Relaxed point defects in Sr4Ni3O9 (P321)

Each is one defect in a periodic cell, named by the atoms that it adds and removes. Nearby atoms may have rearranged, and its site needn't be the most stable one. Unless it was free, the lattice is the bulk crystal's, which may come from another functional.

One interstitial O atom (Ni9O28Sr12, net moment 2 μB), relaxed in r2SCAN+U with the lattice free:
49
Lattice="-4.6887 8.2126 -0.0529 14.1657 -8.155 0.0453 -14.1596 8.2086 -7.9155" pbc="T T T"
Sr -1.696 2.976 -7.883
O -8.472 9.553 -7.764
Sr -6.441 5.107 -7.725
O -10.815 10.702 -7.494
O -4.04 3.951 -7.399
Ni -14.134 13.595 -7.208
O 1.468 0.045 -6.377
O -0.81 1.232 -6.383
O -5.495 6.7 -6
O -10.079 6.776 -5.953
Sr -7.702 8.016 -5.97
O -0.836 4.322 -5.855
O -8.046 5.328 -5.855
Sr -3.055 5.729 -5.933
Sr -12.822 10.928 -5.931
Ni -4.78 2.89 -5.808
Ni -4.703 8.214 -5.28
Ni 4.676 -2.65 -4.594
O -8.651 9.806 -4.5
O -10.906 10.976 -4.388
O -4.051 4.13 -4.295
Sr 3.166 0.088 -3.977
O 0.738 1.351 -4.01
Sr -6.334 5.454 -3.969
O -3.892 7.117 -4.019
O -6.08 8.34 -4.021
Sr -1.584 2.796 -3.939
O -1.484 5.698 -3.556
O 5.492 -1.379 -3.534
O 0.614 4.302 -3.448
Ni -4.729 2.779 -3.241
Ni 0.058 0.126 -2.798
O 4.13 1.479 -2.054
Ni 4.628 -2.525 -2.024
Sr 6.459 0.262 -2.001
Sr 1.716 2.639 -2.042
O -3.275 2.849 -2.018
Sr -3.39 5.512 -2.024
O -5.533 6.941 -2.005
O 8.634 -4.222 -1.879
O 1.555 0.068 -1.673
O -0.679 1.389 -1.647
Ni 4.791 2.688 -0.735
O 8.994 -1.269 -0.569
O -1.428 5.501 -0.453
O 5.599 -1.668 -0.414
O 0.703 3.918 -0.183
Ni 0.251 0.41 -0.078
Sr 3.445 -0.027 -0.034
